Relaxed surfaces of InGaAs2 (P-42c)

Miller indices refer to the conventional cell with roughly a = 5.9 Å, c = 11.7 Å. A slab's termination, or an adsorbate's site, needn't be the most stable one. Unless it was free, the lattice is the bulk crystal's, which may come from another functional.

A (110) slab (24 As, 12 Ga and 12 In atoms), relaxed in r2SCAN+rVV10 with the first 16 atoms held:
48
Lattice="8.3078 0 0 0 11.6729 0 0 0 24.9157" pbc="T T F"
As 2.161 4.379 11.324
As 6.147 10.215 11.324
In 0 0 11.431
Ga 4.154 0 11.431
In 0 5.836 11.431
Ga 4.154 5.836 11.431
As 6.147 4.379 11.538
As 2.161 10.215 11.538
As 4.261 1.458 13.424
As 4.047 7.294 13.424
In 2.077 2.918 13.508
Ga 6.231 2.918 13.508
Ga 2.077 8.755 13.508
In 6.231 8.755 13.508
As 8.201 1.458 13.592
As 0.107 7.294 13.592
As 6.351 4.236 6.941
As 1.957 10.072 6.941
As 1.953 4.178 7.135
As 6.355 10.015 7.135
In 4.17 5.439 7.673
In 4.138 11.275 7.673
Ga 8.276 5.44 7.774
Ga 0.032 11.276 7.774
As 0.102 1.503 9.285
Ga 2.089 2.967 9.282
In 6.224 2.97 9.282
As 8.206 7.339 9.285
In 2.083 8.806 9.282
Ga 6.219 8.804 9.282
As 4.055 1.489 9.449
As 4.253 7.325 9.449
As 6.315 4.422 15.454
As 1.993 10.258 15.454
Ga 0.002 0.031 15.631
Ga 8.306 5.868 15.631
In 4.143 0.071 15.685
As 1.997 4.414 15.687
In 4.165 5.907 15.685
As 6.311 10.25 15.687
Ga 2.048 2.52 17.186
In 6.272 2.526 17.236
In 2.036 8.362 17.236
Ga 6.26 8.356 17.186
As 0.13 1.179 17.815
As 8.178 7.015 17.815
As 4.035 1.404 17.98
As 4.273 7.241 17.98

A (110) slab (24 As, 12 Ga and 12 In atoms), relaxed in r2SCAN+rVV10:
48
Lattice="8.3078 0 0 0 11.6729 0 0 0 26.9695" pbc="T T F"
As 0.123 1.485 6.942
As 4.016 1.215 7.091
Ga 2.118 2.491 7.744
In 6.178 2.457 7.711
As 6.125 10.132 8.89
As 2.183 10.072 9.125
In 0.016 11.55 9.128
As 2.171 4.482 9.193
Ga 4.149 11.553 9.235
As 6.129 4.453 9.45
In 0.019 5.752 9.829
Ga 4.119 5.71 9.908
As 4.26 1.517 11.219
In 6.254 9.042 11.214
As 8.203 1.468 11.336
Ga 2.061 9.011 11.272
As 4.062 7.532 11.425
In 2.067 2.938 11.492
Ga 6.244 2.941 11.51
As 0.098 7.536 11.632
In 4.171 0.131 13.421
Ga 8.305 0.125 13.396
As 6.323 4.481 13.424
As 1.998 10.341 13.364
In 4.171 5.968 13.549
As 6.323 10.317 13.545
As 1.998 4.504 13.605
Ga 8.305 5.961 13.574
As 0.098 1.699 15.338
As 4.062 1.696 15.545
In 2.067 8.775 15.477
Ga 6.244 8.777 15.46
As 8.203 7.305 15.633
Ga 2.061 3.174 15.698
In 6.254 3.205 15.756
As 4.26 7.354 15.75
Ga 4.119 11.546 17.062
In 0.019 11.588 17.14
As 6.129 10.289 17.52
Ga 4.149 5.717 17.735
As 2.183 4.236 17.845
In 0.016 5.713 17.841
As 2.171 10.318 17.777
As 6.125 4.295 18.079
Ga 2.118 8.327 19.226
In 6.178 8.294 19.258
As 4.016 7.051 19.879
As 0.123 7.322 20.027

A (102) slab (24 As, 12 Ga and 12 In atoms), relaxed in r2SCAN+rVV10 with the first 16 atoms held:
48
Lattice="5.8745 0 0 0 16.5619 0 0 0 24.8813" pbc="T T F"
As 4.422 10.392 11.31
As 4.271 2.004 11.417
In 0 4.087 11.406
As 4.271 6.169 11.396
In 0 8.227 11.406
Ga 0 12.368 11.406
In 0 16.508 11.406
As 4.422 14.343 11.502
As 1.452 12.451 13.382
Ga 2.937 2.003 13.477
As 1.604 4.063 13.489
Ga 2.937 6.143 13.477
In 2.937 10.284 13.477
Ga 2.937 14.424 13.477
As 1.604 16.505 13.464
As 1.452 8.117 13.571
As 4.042 10.333 7.047
As 4.326 14.597 6.955
As 4.159 1.903 7.138
As 4.113 6.159 7.071
In 5.483 4.056 7.694
In 5.479 8.268 7.707
In 5.476 12.396 7.669
Ga 5.475 16.548 7.76
As 1.492 0.058 9.251
Ga 2.969 2.042 9.294
As 1.621 4.112 9.317
Ga 2.994 6.164 9.264
As 1.636 8.23 9.339
Ga 2.986 10.311 9.277
In 2.997 14.452 9.257
As 1.496 12.285 9.434
As 4.458 6.221 15.442
As 4.329 1.998 15.503
As 4.314 14.399 15.515
Ga 0.04 8.196 15.62
As 4.459 10.182 15.62
In 0.062 12.344 15.643
In 0.053 16.473 15.624
In 0.07 4.063 15.656
Ga 2.54 1.927 17.15
Ga 2.55 10.285 17.117
In 2.536 6.141 17.209
Ga 2.547 14.418 17.158
As 1.226 8.341 17.783
As 1.489 12.351 17.881
As 1.428 16.45 17.903
As 1.38 3.907 17.966

A (103) slab (32 As, 16 Ga and 16 In atoms), relaxed in r2SCAN+rVV10 with the first 28 atoms held:
64
Lattice="5.8745 0 0 0 21.1387 0 0 0 28.5242" pbc="T T F"
In 0 1.548 11.622
Ga 2.937 12.118 11.622
As 4.422 3.69 11.952
As 1.604 14.161 12.018
Ga 0 5.609 12.433
Ga 2.937 16.178 12.433
As 1.604 18.195 12.849
As 4.422 7.527 12.914
In 0 9.669 13.244
Ga 2.937 20.238 13.244
As 1.452 1.016 13.723
As 4.271 11.685 13.658
In 2.937 3.16 14.055
In 0 13.729 14.055
As 1.452 5.303 14.387
As 4.271 15.774 14.453
Ga 2.937 7.22 14.866
In 0 17.789 14.866
As 4.422 19.931 15.196
As 1.604 9.263 15.262
Ga 0 0.711 15.677
Ga 2.937 11.28 15.677
As 1.604 13.297 16.093
As 4.422 2.629 16.158
In 0 4.771 16.488
Ga 2.937 15.341 16.488
As 4.271 6.787 16.902
As 1.452 17.257 16.967
As 4.891 20.818 7.578
As 4.079 4.329 7.766
In 5.474 2.136 8.144
As 0.976 19.488 8.438
As 4.337 8.612 8.511
In 5.47 6.278 8.748
Ga 2.901 20.923 9.198
As 4.139 12.395 9.49
As 1.732 1.959 9.655
Ga 5.45 10.391 9.691
Ga 2.97 4.013 9.947
As 4.088 16.651 10.317
In 5.416 14.461 10.422
As 1.492 5.921 10.491
In 2.985 8.068 10.722
In 5.85 18.603 10.725
As 1.482 10.187 11.164
As 4.231 20.645 11.293
In 2.938 19.443 17.286
In 0.048 8.79 17.355
As 4.31 10.856 17.68
As 1.335 0.419 17.782
Ga 2.613 2.511 17.783
In 0.071 12.841 18.187
As 4.457 15.024 18.447
Ga 2.501 6.476 18.506
As 1.387 4.337 18.78
Ga 0.002 16.991 18.921
In 4.933 1.135 19.209
Ga 2.535 10.41 19.264
As 4.624 19.136 19.436
As 1.38 8.311 19.626
In 2.543 14.398 20.089
Ga 2.919 17.833 20.281
As 1.325 12.158 20.461
As 1.216 16.496 21.088

A (001) slab (8 As, 4 Ga and 4 In atoms), relaxed in r2SCAN+rVV10 with the first 6 atoms held:
16
Lattice="5.8745 0 0 0 5.8745 0 0 0 26.0129" pbc="T T F"
As 4.271 1.452 11.549
As 1.604 4.422 11.549
In 0 0 13.006
Ga 2.937 2.937 13.006
As 1.452 1.604 14.464
As 4.422 4.271 14.464
In 0 0 8.2
As 1.821 1.644 8.515
As 4.054 4.23 8.515
Ga 2.937 0 10.065
In 0 2.937 10.065
Ga 0 2.937 15.945
In 2.937 0 15.953
As 4.653 1.399 17.527
As 1.222 4.475 17.527
Ga 2.937 2.937 17.569
